Relaxed structures: amorphous Si56B32Ti12 oxide

A learned potential made each cell by melting and quenching, and DFT then relaxed it at 0 K.

A cell of the glass, with its volume free (B10O63Si19Ti5), relaxed in r2SCAN+rVV10:
97
Lattice="11.1117 0 0 0 11.1117 0 0 0 11.1117" pbc="T T T"
O 9.475 6.732 0.05
O 1.723 1.227 0.075
O 1.981 9.561 0.137
O 3.65 2.931 0.205
O 5.997 7.657 0.203
Si 3.326 1.341 0.293
O 6.1 5.023 0.281
O 2.136 5.143 0.475
O 9.238 4.4 1.023
O 9.616 1.508 1.171
Si 6.169 6.373 1.179
B 2.322 8.781 1.21
O 1.687 7.594 1.31
Ti 8.375 2.801 1.375
Si 1.611 6.035 1.747
O 3.674 0.757 1.752
O 4.778 6.346 1.981
O 7.549 6.424 2.021
O 3.252 9.227 2.114
O 8.034 10.42 2.086
O 0.084 5.741 2.171
Ti 9.65 0.092 2.307
O 5.674 10.26 2.278
Ti 9.381 6.252 2.527
Si 4.1 10.539 2.559
O 11.07 10.084 2.701
B 6.919 10.034 2.784
O 7.531 3.037 2.972
O 2.678 5.841 2.966
O 9.754 7.93 3.029
B 3.992 6.231 3.069
O 9.507 1.008 3.821
Si 10.755 8.926 3.81
O 7.099 9.446 4.01
O 3.839 10.867 4.129
O 9.02 5.608 4.181
B 7.55 3.457 4.281
O 4.522 6.519 4.297
O 0.93 8.155 4.437
O 6.955 4.634 4.694
B 7.853 5.654 4.938
O 10.047 9.619 5.094
Si 9.526 1.818 5.219
O 4.269 2.235 5.175
Si 4.467 0.64 5.336
O 10.896 2.66 5.338
O 8.22 2.761 5.251
O 6.033 0.229 5.45
O 3.245 4.591 5.522
Si 6.632 9.833 5.504
Si 3.84 6.064 5.69
O 7.624 6.607 5.894
Si 1.413 8.022 5.982
O 2.646 7.035 6.104
O 5.603 8.738 6.112
Si 3.392 3.153 6.202
O 9.494 0.745 6.427
O 1.901 2.552 6.351
B 0.592 2.92 6.411
Si 9.426 10.246 6.438
O 7.882 9.771 6.53
O 1.835 9.46 6.591
O 3.769 0.336 6.757
O 4.962 6.11 6.871
Ti 6.307 7.293 6.971
O 0.242 7.48 6.989
O 0.047 3.51 7.524
O 4.106 3.314 7.633
O 10.201 9.735 7.749
Ti 2.699 10.484 7.791
Si 10.788 8.317 8.246
O 1.531 0.425 8.683
B 4.643 3.999 8.674
O 6.559 7.736 8.715
O 5.953 3.758 8.974
O 9.62 7.466 8.957
O 3.862 9.722 8.966
Si 0.263 3.43 9.118
O 0.829 8.584 9.391
O 1.805 3.471 9.533
O 3.918 4.822 9.522
O 10.773 2.016 9.674
O 8.137 4.884 9.77
B 4.667 10.443 9.818
O 10.707 4.698 9.856
Si 0.684 0.809 10.023
Si 6.638 8.532 10.13
O 5.92 9.985 10.127
B 9.101 7.676 10.205
O 4.22 0.534 10.316
Si 6.805 4.096 10.291
B 0.904 9.499 10.407
O 8.235 8.678 10.477
O 11.076 10.524 10.494
Si 2.864 4.148 10.558
Si 9.435 5.155 10.691
O 7.276 2.734 11.067

A cell of the glass, with its volume free (B10O63Si20Ti4), relaxed in r2SCAN+rVV10:
97
Lattice="11.3301 0 0 0 11.3301 0 0 0 11.3301" pbc="T T T"
O 9.48 4.697 0.331
B 8.305 4.033 0.441
Si 8.333 1.287 0.526
O 0.31 5.592 0.54
Si 5.92 10.62 0.65
O 2.956 1.893 0.831
O 6.968 0.498 0.859
O 8.251 2.807 1.045
Si 0.393 9.217 0.993
O 9.535 0.435 1.2
O 4.5 11.118 1.23
Si 6.488 7.656 1.296
O 0.729 7.701 1.439
O 6.238 9.239 1.425
B 0.001 6.546 1.479
O 8.092 7.392 1.495
O 10.238 9.529 1.571
O 1.45 10.229 1.662
Si 3.809 1.076 1.934
B 9.424 10.582 1.877
O 10.349 6.365 2.413
O 4.974 2.018 2.498
O 5.69 6.889 2.472
Si 8.887 6.883 2.834
O 8.46 10.444 2.843
O 2.743 0.672 3.076
O 5.611 4.189 3.175
Si 1.669 10.815 3.152
B 5.07 2.975 3.453
O 7.967 5.702 3.48
O 0.195 11.244 3.706
Ti 6.193 5.814 3.836
O 8.975 8.073 3.933
O 2.358 9.673 4.066
Si 8.4 9.558 4.206
O 4.609 2.7 4.728
O 2.867 7.237 4.786
O 6.869 9.497 4.783
Si 10.669 0.049 5.079
O 6.105 7.234 5.077
B 5.913 8.554 5.096
O 10.066 1.555 5.24
O 3.99 5.229 5.234
Si 3.009 8.781 5.204
O 9.429 10.333 5.204
B 2.936 6.073 5.511
O 7.374 2.199 5.635
O 1.778 2.866 5.557
O 4.619 9.033 5.565
O 6.356 4.435 5.721
B 7.438 3.592 5.774
Si 4.742 3.895 5.795
O 8.76 3.904 6.095
Si 8.959 2.243 6.177
O 0.399 11.085 6.24
O 1.997 5.809 6.47
B 1.21 3.098 6.612
O 2.238 9.137 6.615
O 4.428 3.513 7.317
Si 1.116 10.157 7.316
O 4.425 10.783 7.615
O 9.097 1.696 7.683
O 0.573 3.305 7.737
O 3.999 7.093 7.78
Ti 4.566 8.889 7.808
O 11.312 9.318 8.101
Ti 2.444 6.323 8.172
O 6.312 8.768 8.228
O 1.886 11.116 8.349
O 7.56 11.096 8.481
O 6.753 2.356 8.73
Si 7.984 1.291 8.798
Ti 5.379 3.529 8.883
Si 3.405 10.862 8.87
O 2.283 4.774 9.124
O 1.351 7.39 9.1
O 5.896 5.231 9.168
Si 1.106 3.683 9.259
O 3.574 9.291 9.318
Si 7.05 9.776 9.257
Si 0.167 8.418 9.44
O 8.1 6.561 9.666
O 10.185 7.531 9.744
B 8.836 7.698 9.77
O 1.739 2.362 9.915
O 8.309 8.963 9.894
O 3.716 0.619 9.99
O 11.124 4.123 10.076
O 4.31 3.099 10.241
O 8.641 1.353 10.266
Si 6.798 5.892 10.334
O 6.013 10.253 10.405
Si 3.16 2.008 10.581
O 0.481 9.359 10.717
B 10.75 4.787 11.211
O 6.039 7.049 11.187
O 7.167 4.634 11.313
